Relaxed structures from a DFT study of Si substituting for Cu at the metastable form of the Σ5 (310)[001] symmetric tilt grain boundary in θ-CuAl2

They can include metastable forms and reference structures, such as a clean host or a free molecule. Learned potentials proposed many of the starting structures, and made any amorphous part.

A slab (Al112Cu55Si), relaxed in r2SCAN with the first 24 atoms held:
168
Lattice="9.5995 0 0 -2.3999 9.4891 0 0 0 39.15" pbc="T T F"
Al 1.202 6.825 18.48
Al 6.001 6.825 18.48
Al 1.202 3.579 18.765
Al 6.001 3.579 18.765
Cu 0.028 1.049 19.015
Cu 2.376 1.049 19.015
Cu 4.827 1.049 19.015
Cu 7.175 1.049 19.015
Al -1.198 5.928 19.406
Al 3.602 5.928 19.406
Al 3.602 2.924 19.927
Al 8.401 2.924 19.927
Al -1.198 8.62 20.423
Al 3.602 8.62 20.423
Al 1.202 2.212 21.069
Al 6.001 2.212 21.069
Al 3.602 0.432 21.234
Al 8.401 0.432 21.234
Cu 0.023 4.559 21.152
Cu 2.381 4.559 21.152
Cu 4.822 4.559 21.152
Cu 7.181 4.559 21.152
Al 1.202 6.794 21.172
Al 6.001 6.794 21.172
Al 3.567 7.01 6.445
Al -1.203 6.895 6.508
Al 5.994 7.29 7.401
Si 4.787 4.93 7.459
Al 1.193 7.2 7.504
Cu -0.008 4.999 7.633
Cu 2.457 5.003 7.618
Cu 7.13 5.008 7.631
Al 1.208 2.914 8.136
Al -1.164 8.995 8.108
Al 3.558 9.018 8.149
Al 6.019 2.846 8.179
Al 8.396 3.436 9.222
Al 3.598 3.429 9.297
Al -1.225 6.516 9.27
Al 3.595 6.556 9.266
Cu 0 1.2 9.478
Cu 2.397 1.212 9.494
Cu 4.79 1.225 9.52
Cu 7.212 1.188 9.516
Al 1.193 8.506 9.82
Al 6.003 8.48 9.79
Al 1.21 5.285 9.876
Al 5.971 5.26 9.903
Al 1.194 2.847 11.061
Al 5.998 2.838 11.089
Al -1.208 9.143 11.131
Al 3.597 9.156 11.153
Cu -0.006 6.903 11.43
Cu 2.392 6.916 11.437
Cu 4.798 6.905 11.415
Cu 7.194 6.9 11.436
Al 8.39 4.636 11.642
Al 3.589 1.504 11.742
Al 8.412 1.501 11.73
Al 3.606 4.654 11.666
Al 1.191 8.553 12.938
Al 6.002 8.551 12.935
Al 1.188 5.344 13.036
Al 5.999 5.342 13.051
Cu -0.003 3.113 13.307
Cu 2.393 3.119 13.31
Cu 4.798 3.114 13.329
Cu 7.193 3.11 13.322
Al 1.195 0.869 13.548
Al 5.996 0.872 13.552
Al -1.2 7.135 13.657
Al 3.599 7.141 13.65
Al 3.59 1.518 14.889
Al 8.396 1.516 14.89
Al 3.601 4.741 14.899
Al 8.396 4.737 14.898
Cu -0.008 8.785 15.163
Cu 2.404 8.788 15.162
Cu 4.792 8.788 15.156
Cu 7.205 8.785 15.165
Al 1.203 6.548 15.452
Al 6 6.546 15.452
Al 1.204 3.384 15.557
Al 6.001 3.384 15.569
Al 1.202 0.955 16.742
Al 6 0.954 16.745
Al -1.2 7.299 16.866
Al 3.598 7.301 16.865
Cu -0.003 5.029 17.145
Cu 2.409 5.031 17.148
Al 3.605 2.717 17.245
Al 8.403 2.717 17.244
Cu 4.796 5.034 17.151
Cu 7.21 5.032 17.153
Al 1.202 9.152 17.328
Al 5.999 9.156 17.326
Al 3.603 2.857 22.685
Al 8.401 2.856 22.684
Al -1.197 6.096 22.71
Al 3.603 6.096 22.711
Cu 0.002 8.314 22.799
Cu 2.403 8.314 22.798
Cu 4.802 8.314 22.801
Cu 7.202 8.314 22.799
Al 1.2 0.98 23.332
Al 6 0.981 23.332
Al 1.198 4.271 23.367
Al 5.998 4.27 23.367
Al 3.601 0.33 24.539
Al 8.401 0.331 24.541
Al 1.203 6.724 24.467
Al 6.003 6.723 24.467
Cu 0 2.597 24.87
Cu 2.401 2.598 24.87
Cu 4.8 2.596 24.871
Cu 7.201 2.598 24.871
Al -1.203 4.853 25.12
Al 3.598 4.853 25.12
Al -1.2 8.041 25.106
Al 3.6 8.041 25.106
Al 1.204 0.941 26.383
Al 6.004 0.941 26.384
Al 1.199 4.175 26.489
Al 5.999 4.176 26.489
Cu -0.001 6.425 26.725
Cu 2.401 6.427 26.729
Cu 4.799 6.425 26.726
Cu 7.2 6.428 26.729
Al 1.199 8.659 26.969
Al 5.998 8.659 26.97
Al 3.602 2.341 27.085
Al 8.402 2.341 27.086
Al -1.199 4.767 28.265
Al 3.601 4.767 28.265
Al -1.195 7.964 28.379
Al 3.604 7.964 28.38
Cu 0.006 0.708 28.608
Cu 2.4 0.709 28.608
Cu 4.806 0.708 28.608
Cu 7.199 0.709 28.608
Al 1.2 2.946 28.883
Al 5.999 2.946 28.883
Al 1.198 6.122 28.973
Al 5.998 6.121 28.972
Al 1.205 8.574 30.134
Al 6.004 8.574 30.133
Al 3.6 2.264 30.181
Al 8.4 2.264 30.181
Cu -0.004 4.492 30.516
Cu 2.405 4.492 30.517
Cu 4.795 4.492 30.516
Cu 7.205 4.492 30.516
Al -1.2 6.725 30.801
Al 3.599 6.726 30.802
Al 1.202 0.367 30.868
Al 6.002 0.368 30.869
Al 1.205 2.791 32.014
Al 6.004 2.792 32.015
Al 1.201 6.125 31.968
Al 6 6.125 31.966
Cu 0.012 8.261 32.359
Cu 2.391 8.259 32.361
Cu 4.811 8.261 32.36
Cu 7.191 8.259 32.36
Al 3.605 0.941 32.571
Al 8.405 0.94 32.57
Al 3.604 3.66 32.633
Al 8.404 3.66 32.632

A slab (Al112Cu55Si), relaxed in r2SCAN with the first 24 atoms held:
168
Lattice="9.5995 0 0 -2.3999 9.4891 0 0 0 39.15" pbc="T T F"
Al 1.202 6.825 18.48
Al 6.001 6.825 18.48
Al 1.202 3.579 18.765
Al 6.001 3.579 18.765
Cu 0.028 1.049 19.015
Cu 2.376 1.049 19.015
Cu 4.827 1.049 19.015
Cu 7.175 1.049 19.015
Al -1.198 5.928 19.406
Al 3.602 5.928 19.406
Al 3.602 2.924 19.927
Al 8.401 2.924 19.927
Al -1.198 8.62 20.423
Al 3.602 8.62 20.423
Al 1.202 2.212 21.069
Al 6.001 2.212 21.069
Al 3.602 0.432 21.234
Al 8.401 0.432 21.234
Cu 0.023 4.559 21.152
Cu 2.381 4.559 21.152
Cu 4.822 4.559 21.152
Cu 7.181 4.559 21.152
Al 1.202 6.794 21.172
Al 6.001 6.794 21.172
Al -1.236 6.88 6.455
Al 3.574 6.902 6.483
Al 1.172 7.248 7.45
Al 5.957 7.216 7.478
Cu -0.028 5.045 7.633
Cu 2.381 5.021 7.614
Cu 4.787 5.006 7.61
Cu 7.185 5.014 7.641
Al 1.149 2.95 8.046
Al -1.474 8.991 7.983
Al 5.986 2.905 8.118
Al 3.573 8.995 8.091
Al 8.378 3.443 9.239
Al 3.594 3.5 9.205
Al 3.592 6.535 9.263
Al -1.214 6.582 9.255
Si 2.417 1.197 9.421
Cu 0.02 1.239 9.49
Cu 4.744 1.213 9.496
Cu 7.175 1.215 9.485
Al 1.215 8.426 9.804
Al 5.984 8.526 9.816
Al 1.187 5.287 9.868
Al 5.993 5.287 9.882
Al 5.976 2.849 11.056
Al 1.189 2.879 11.081
Al 3.576 9.156 11.136
Al -1.221 9.129 11.166
Cu -0.005 6.914 11.425
Cu 2.407 6.88 11.445
Cu 4.798 6.913 11.433
Cu 7.188 6.9 11.432
Al 8.392 4.648 11.644
Al 8.392 1.502 11.716
Al 3.6 4.633 11.657
Al 3.606 1.504 11.791
Al 1.203 8.549 12.932
Al 5.993 8.564 12.937
Al 1.195 5.341 13.047
Al 5.999 5.341 13.043
Cu -0.008 3.114 13.319
Cu 2.388 3.114 13.325
Cu 4.8 3.12 13.323
Cu 7.193 3.108 13.305
Al 1.195 0.873 13.547
Al 5.998 0.866 13.55
Al -1.204 7.139 13.652
Al 3.603 7.137 13.658
Al 3.592 1.514 14.893
Al 8.389 1.517 14.882
Al 3.603 4.74 14.904
Al 8.393 4.74 14.896
Cu -0.006 8.785 15.157
Cu 2.404 8.783 15.164
Cu 4.792 8.786 15.164
Cu 7.205 8.79 15.159
Al 6.002 6.546 15.447
Al 1.199 6.542 15.453
Al 1.197 3.381 15.566
Al 6.004 3.382 15.562
Al 1.201 0.951 16.745
Al 5.998 0.955 16.743
Al -1.201 7.299 16.86
Al 3.598 7.293 16.861
Cu -0.006 5.032 17.15
Cu 7.208 5.032 17.147
Al 3.606 2.717 17.246
Al 8.403 2.715 17.243
Cu 2.408 5.029 17.152
Cu 4.795 5.032 17.152
Al 1.201 9.155 17.327
Al 6.002 9.154 17.328
Al 3.602 2.857 22.685
Al 8.402 2.855 22.684
Al -1.195 6.096 22.71
Al 3.604 6.096 22.711
Cu 0.002 8.315 22.8
Cu 2.403 8.314 22.798
Cu 4.802 8.315 22.801
Cu 7.202 8.313 22.799
Al 1.2 0.981 23.332
Al 6 0.981 23.332
Al 1.198 4.27 23.367
Al 5.998 4.271 23.368
Al 3.602 0.331 24.54
Al 8.402 0.33 24.541
Al 1.203 6.723 24.467
Al 6.003 6.723 24.468
Cu 0 2.596 24.871
Cu 2.401 2.598 24.871
Cu 4.8 2.596 24.871
Cu 7.201 2.597 24.87
Al -1.202 4.853 25.12
Al 3.598 4.853 25.12
Al -1.2 8.04 25.106
Al 3.6 8.04 25.106
Al 1.205 0.941 26.384
Al 6.004 0.941 26.384
Al 1.199 4.175 26.49
Al 5.999 4.175 26.489
Cu 0 6.425 26.726
Cu 2.401 6.427 26.729
Cu 4.799 6.425 26.725
Cu 7.201 6.427 26.729
Al 1.199 8.658 26.97
Al 5.999 8.657 26.97
Al 3.603 2.339 27.086
Al 8.403 2.339 27.086
Al -1.198 4.766 28.265
Al 3.601 4.766 28.264
Al -1.195 7.963 28.381
Al 3.605 7.963 28.381
Cu 0.007 0.706 28.609
Cu 2.4 0.707 28.609
Cu 4.807 0.706 28.609
Cu 7.2 0.707 28.609
Al 1.2 2.945 28.882
Al 6 2.945 28.882
Al 1.199 6.122 28.973
Al 5.998 6.121 28.972
Al 1.205 8.572 30.135
Al 6.005 8.572 30.135
Al 3.601 2.264 30.18
Al 8.401 2.264 30.18
Cu -0.004 4.492 30.516
Cu 2.406 4.492 30.516
Cu 4.796 4.492 30.515
Cu 7.206 4.491 30.516
Al -1.2 6.725 30.803
Al 3.599 6.725 30.804
Al 1.202 0.365 30.869
Al 6.002 0.364 30.869
Al 1.205 2.79 32.011
Al 6.004 2.789 32.01
Al 1.201 6.124 31.968
Al 6.001 6.124 31.968
Cu 0.012 8.259 32.362
Cu 2.391 8.258 32.363
Cu 4.812 8.259 32.362
Cu 7.191 8.257 32.363
Al 3.605 0.939 32.569
Al 8.405 0.939 32.569
Al 3.604 3.66 32.632
Al 8.403 3.659 32.632
